Relaxed structures from a DFT study of Cl at the coincidence interface of Cu(111) with Ti-terminated TiN(111)

They can include metastable forms and reference structures, such as a clean host or a free molecule. Learned potentials proposed many of the starting structures, and made any amorphous part.

A slab (ClCu84N27Ti36, net moment 5.6 μB), relaxed in r2SCAN with the first 30 atoms held:
148
Lattice="7.5849 4.3791 0 -7.5849 4.3791 0 0 0 34.93" pbc="T T F"
N -1.696 2.94 12.618
N 3.361 2.94 12.618
N 0.833 7.319 12.618
N 0.833 1.48 12.66
N -4.224 4.399 12.66
N 0.833 4.399 12.66
N 5.889 4.399 12.66
N -1.696 5.859 12.66
N 3.361 5.859 12.66
Ti -2.523 1.507 13.802
Ti 2.534 1.507 13.802
Ti -0.041 2.94 13.802
Ti 5.015 2.94 13.802
Ti -2.523 4.372 13.802
Ti 2.534 4.372 13.802
Ti 0.006 5.886 13.802
Ti 2.487 7.319 13.802
Ti 0.006 8.751 13.802
Cu -1.696 2.94 16.009
Cu 3.361 2.94 16.009
Cu 0.833 7.319 16.009
Cu -0.502 0.866 16.082
Cu -4.089 2.943 16.082
Cu 0.968 2.943 16.082
Cu -5.553 5.011 16.082
Cu -0.496 5.011 16.082
Cu 4.561 5.011 16.082
Cu -3.03 5.244 16.082
Cu 2.026 5.245 16.082
Cu -1.56 7.322 16.082
Ti -0.01 0.02 6.502
Ti -2.538 1.48 6.502
Ti 2.519 1.48 6.502
Ti -5.067 2.939 6.502
Ti -0.01 2.939 6.502
Ti 5.046 2.939 6.502
Ti -2.538 4.399 6.502
Ti 2.518 4.399 6.502
Ti -0.01 5.859 6.502
N -0.853 1.48 7.655
N -3.381 2.939 7.655
N 1.676 2.939 7.655
N -5.909 4.399 7.655
N -0.853 4.399 7.655
N 4.204 4.399 7.655
N -3.381 5.859 7.655
N 1.676 5.859 7.655
N -0.852 7.319 7.655
Ti 0.833 1.48 8.877
Ti -1.695 2.939 8.881
Ti 3.361 2.939 8.881
Ti -4.224 4.399 8.877
Ti 0.833 4.399 8.877
Ti 5.89 4.399 8.877
Ti -1.695 5.859 8.877
Ti 3.361 5.859 8.877
Ti 0.833 7.318 8.881
N -0.01 0.02 10.149
N -2.538 1.48 10.149
N 2.519 1.48 10.149
N -5.067 2.94 10.149
N -0.011 2.94 10.149
N 5.046 2.94 10.149
N -2.538 4.399 10.15
N 2.519 4.399 10.149
N -0.01 5.86 10.149
Ti -0.851 1.476 11.424
Ti -3.386 2.94 11.424
Ti 1.671 2.94 11.424
Ti -5.907 4.404 11.424
Ti -0.85 4.404 11.424
Ti 4.206 4.404 11.424
Ti -3.379 5.855 11.424
Ti 1.678 5.855 11.424
Ti -0.858 7.319 11.424
Cu -2.936 2.189 18.154
Cu -0.421 2.24 18.155
Cu 2.12 2.189 18.155
Cu -6.779 4.392 18.154
Cu -4.223 4.4 18.158
Cu -1.723 4.393 18.154
Cu 0.835 4.401 18.159
Cu 3.334 4.393 18.156
Cu 5.892 4.401 18.158
Cu -2.949 6.619 18.154
Cu -0.408 6.568 18.154
Cu 2.107 6.62 18.154
Cu -1.688 1.482 20.222
Cu 0.835 1.479 20.215
Cu -5.487 3.676 20.223
Cu -2.961 3.667 20.221
Cu -0.432 3.675 20.223
Cu 2.096 3.667 20.223
Cu 4.627 3.675 20.223
Cu -4.215 5.861 20.223
Cu -1.692 5.859 20.216
Cu 0.841 5.863 20.223
Cu 3.364 5.861 20.215
Cu -0.433 8.046 20.221
Cu -0.431 0.75 22.287
Cu -4.222 2.943 22.287
Cu -1.696 2.94 22.287
Cu 0.834 2.94 22.286
Cu 3.363 2.941 22.286
Cu -5.486 5.133 22.284
Cu -2.954 5.129 22.287
Cu -0.428 5.131 22.285
Cu 2.1 5.131 22.287
Cu 4.627 5.131 22.284
Cu -1.692 7.319 22.287
Cu 0.835 7.324 22.286
Cu -2.954 6.591 24.35
Cu -2.962 2.21 24.352
Cu -0.428 2.212 24.35
Cu 2.102 2.217 24.355
Cu -6.747 4.41 24.352
Cu -4.219 4.411 24.351
Cu -1.684 4.398 24.352
Cu 0.84 4.401 24.354
Cu 3.362 4.401 24.355
Cu 5.887 4.398 24.352
Cu -0.419 6.589 24.352
Cu 2.102 6.593 24.35
Cu -1.693 1.483 26.394
Cu 0.842 1.501 26.426
Cu -5.48 3.68 26.394
Cu -2.952 3.675 26.39
Cu -0.409 3.668 26.426
Cu 2.104 3.675 26.441
Cu 4.618 3.668 26.426
Cu -4.217 5.881 26.426
Cu -1.683 5.862 26.393
Cu 0.854 5.857 26.426
Cu 3.356 5.855 26.425
Cu -0.424 8.055 26.39
Cu -0.432 0.745 28.437
Cu -1.702 2.945 28.437
Cu -4.211 2.958 28.436
Cu -5.48 5.102 28.429
Cu -2.944 5.124 28.437
Cu -0.452 5.152 28.429
Cu 4.662 5.152 28.429
Cu -1.674 7.323 28.436
Cu 0.834 7.338 28.437
Cu 0.802 2.924 28.508
Cu 3.408 2.922 28.51
Cu 2.104 5.181 28.508
Cl 2.108 3.676 30.338
